Relaxed structures: Fm-3m K2S(110) on F-43m ScNiBi(110)

2 cells of K2S(110) on 3 of ScNiBi(110), with [001] along [1-1-2]; the film is strained by +3.0% and +3.0% in the plane and −2.3% along its normal. The learned potential PET-MAD placed the film on the substrate, for up to three pairs of terminations. DFT then relaxed up to 6 Å on each side of the interface, with the rest of the substrate held and the rest of the film rigid, and the same atoms of each slab alone.

The interface (33 Bi, 28 K, 33 Ni, 14 S and 33 Sc atoms), relaxed in r2SCAN+rVV10:
141
Lattice="4.3807 6.1952 0 -8.7614 6.1952 0 0 0 53.76" pbc="T T F"
Bi -4.38 3.163 6.949
Bi 0.001 3.163 6.949
Bi -4.38 9.358 6.949
Sc -0.003 0.108 7.255
Ni -2.189 1.647 7.326
Sc -4.384 6.303 7.255
Sc -0.003 6.303 7.255
Ni -6.57 7.842 7.326
Ni -2.19 7.842 7.326
Sc -2.188 3.093 9.273
Ni -4.38 4.637 9.316
Ni 0 4.637 9.316
Sc -6.569 9.289 9.273
Sc -2.188 9.289 9.273
Ni -4.38 10.832 9.316
Bi -6.574 6.178 9.353
Bi -2.193 6.178 9.353
Bi 2.188 6.178 9.353
Sc 0 0.001 11.519
Ni -2.189 1.552 11.524
Bi -4.381 3.099 11.506
Bi 0 3.099 11.506
Sc -4.381 6.196 11.519
Sc 0 6.196 11.519
Ni -6.57 7.748 11.524
Ni -2.189 7.748 11.524
Bi -4.381 9.294 11.506
Sc -2.19 3.098 13.69
Sc 2.19 3.098 13.69
Ni -4.381 4.646 13.69
Ni 0 4.646 13.69
Bi -6.571 6.195 13.69
Bi -2.19 6.195 13.69
Bi 2.19 6.195 13.69
Sc -2.19 9.293 13.69
Ni -4.381 10.842 13.69
Sc 0 0 15.88
Ni -2.19 1.549 15.88
Bi -4.381 3.098 15.88
Bi 0 3.098 15.88
Sc -4.381 6.195 15.88
Sc 0 6.195 15.88
Ni -6.571 7.744 15.88
Ni -2.19 7.744 15.88
Bi -4.381 9.293 15.88
Sc -2.19 3.098 18.07
Sc 2.19 3.098 18.07
Ni -4.381 4.646 18.07
Ni 0 4.646 18.07
Bi -6.571 6.195 18.07
Bi -2.19 6.195 18.07
Bi 2.19 6.195 18.07
Sc -2.19 9.293 18.07
Ni -4.381 10.842 18.07
Sc 0 0 20.261
Ni -2.19 1.549 20.261
Bi -4.381 3.098 20.261
Bi 0 3.098 20.261
Sc -4.381 6.195 20.261
Sc 0 6.195 20.261
Ni -6.571 7.744 20.261
Ni -2.19 7.744 20.261
Bi -4.381 9.293 20.261
Sc -2.19 3.098 22.451
Sc 2.19 3.098 22.451
Ni -4.381 4.646 22.451
Ni 0 4.646 22.451
Bi -6.571 6.195 22.451
Bi -2.19 6.195 22.451
Bi 2.19 6.195 22.451
Sc -2.19 9.293 22.451
Ni -4.381 10.842 22.451
Ni -2.196 1.57 24.597
Bi -4.386 3.106 24.643
Bi 0 3.101 24.638
Sc -8.75 6.206 24.619
Sc -0.019 6.205 24.628
Ni -6.572 7.734 24.638
Ni -2.191 7.737 24.646
Bi -4.379 9.291 24.635
Sc -4.377 6.199 24.659
Bi 2.186 6.216 26.721
Sc -2.192 3.123 26.844
Sc 2.184 3.091 26.824
Ni -4.38 4.665 26.82
Ni 0.022 4.674 26.818
Bi -6.583 6.127 26.838
Ni -4.417 10.863 26.782
Bi -2.174 6.194 26.859
Sc -2.19 9.26 26.865
Ni -2.224 1.608 28.87
Ni -6.586 7.7 28.884
Sc 0.147 6.199 28.963
Sc 4.188 6.249 28.96
Sc -4.303 6.273 29.049
Bi -4.409 9.333 28.97
Bi -4.429 3.15 29.063
Bi 0.052 3.096 29.067
Ni -2.162 7.681 29.078
S 2.207 6.297 30.649
S -2.873 6.83 31.147
K -2.441 10.699 31.344
K -2.12 3.827 31.456
K -6.1 8.312 31.759
K -0.094 7.584 32.075
K 2.851 6.097 33.75
K -3.869 6.072 34.019
S -7.132 6.151 34.194
S -2.932 2.952 34.342
K 0.233 2.842 34.411
K -1.699 9.423 34.561
K -1.761 4.54 36.752
S 1.512 4.521 36.755
K -6.142 7.638 36.752
S -2.868 7.619 36.755
K 0.402 7.597 36.752
K -3.979 10.695 36.752
S -2.868 2.973 39.3
K 0.402 2.951 39.298
K -3.979 6.048 39.298
S -7.249 6.07 39.3
K 2.62 6.089 39.297
K -1.761 9.187 39.297
K -1.761 4.54 41.843
S 1.512 4.521 41.845
K -6.142 7.638 41.843
S -2.868 7.619 41.845
K 0.402 7.597 41.843
K -3.979 10.695 41.843
K 0.387 2.929 44.325
K -3.994 6.027 44.325
K 2.638 6.115 44.329
K -1.742 9.212 44.329
S -2.872 2.974 44.452
S -7.253 6.072 44.452
S 1.514 4.518 46.714
S -2.867 7.616 46.714
K -1.667 4.674 46.877
K 0.312 7.462 46.876
K -6.047 7.772 46.877
K -4.069 10.559 46.876

The strained slab of Fm-3m K2S(110) alone (28 K and 14 S atoms), relaxed in r2SCAN+rVV10:
42
Lattice="4.3807 6.1952 0 -8.7614 6.1952 0 0 0 28.8" pbc="T T F"
K -1.682 4.675 6.823
K 0.296 7.463 6.821
K -6.062 7.772 6.823
K -4.084 10.56 6.821
S 1.499 4.518 6.986
S -2.882 7.616 6.986
S -2.887 2.974 9.247
S -7.268 6.072 9.247
K 0.372 2.929 9.373
K -4.009 6.027 9.373
K 2.623 6.114 9.37
K -1.758 9.211 9.37
K -1.777 4.54 11.854
S 1.496 4.521 11.857
K -6.158 7.638 11.854
S -2.884 7.619 11.857
K 0.386 7.597 11.854
K -3.995 10.695 11.854
S -2.884 2.973 14.402
K 0.386 2.951 14.399
K -3.995 6.048 14.399
S -7.265 6.07 14.402
K 2.604 6.089 14.399
K -1.777 9.187 14.399
K -1.777 4.54 16.944
S 1.496 4.521 16.947
K -6.158 7.638 16.944
S -2.884 7.619 16.947
K 0.386 7.597 16.945
K -3.995 10.695 16.945
K 0.371 2.929 19.427
K -4.01 6.027 19.427
K 2.622 6.115 19.43
K -1.758 9.212 19.43
S -2.888 2.974 19.554
S -7.269 6.072 19.554
S 1.498 4.518 21.816
S -2.883 7.616 21.816
K -1.683 4.674 21.979
K 0.296 7.462 21.978
K -6.063 7.772 21.979
K -4.085 10.559 21.978
